Relaxed structures: P63/mmc Ti2AlN(0001) on P63/m Si3N4(10-10)

6 cells of Ti2AlN(0001) on 2 of Si3N4(10-10), with [11-20] along [0001]; the film is strained by −1.7% and −2.4% in the plane and +1.3% along its normal. The learned potential PET-MAD placed the film on the substrate, for up to three pairs of terminations. DFT then relaxed up to 6 Å on each side of the interface, with the rest of the substrate held and the rest of the film rigid, and the same atoms of each slab alone.

The strained slab of P63/mmc Ti2AlN(0001) alone (12 Al, 12 N and 24 Ti atoms), relaxed in r2SCAN+rVV10:
48
Lattice="2.9027 0 0 0 15.1942 0 0 0 25.6" pbc="T T F"
Ti 1.45 0.925 7.082
Ti 2.902 3.457 7.082
Ti 1.45 5.989 7.082
Ti 2.902 8.522 7.082
Ti 1.45 11.054 7.082
Ti 2.902 13.586 7.082
N 2.902 1.775 8.243
N 1.45 4.307 8.243
N 2.902 6.84 8.243
N 1.45 9.372 8.243
N 2.902 11.904 8.243
N 1.45 14.437 8.243
Ti 2.902 0.09 9.424
Ti 1.45 2.623 9.424
Ti 2.902 5.155 9.424
Ti 1.45 7.687 9.424
Ti 2.902 10.22 9.424
Ti 1.45 12.752 9.424
Al 1.449 0.936 11.682
Al 2.901 3.468 11.682
Al 1.449 6 11.682
Al 2.901 8.533 11.682
Al 1.449 11.065 11.682
Al 2.901 13.597 11.682
Ti 0 0.089 13.905
Ti 1.452 2.621 13.905
Ti 0 5.154 13.905
Ti 1.452 7.686 13.905
Ti 0 10.218 13.905
Ti 1.452 12.751 13.905
N 0.001 1.776 15.09
N 1.452 4.309 15.09
N 0.001 6.841 15.09
N 1.452 9.373 15.09
N 0.001 11.906 15.09
N 1.452 14.438 15.09
Ti 1.454 0.93 16.277
Ti 0.002 3.463 16.277
Ti 1.454 5.995 16.277
Ti 0.002 8.527 16.277
Ti 1.454 11.06 16.277
Ti 0.002 13.592 16.277
Al 0.008 0.087 18.52
Al 1.459 2.619 18.52
Al 0.008 5.152 18.52
Al 1.459 7.684 18.52
Al 0.008 10.216 18.52
Al 1.459 12.748 18.52
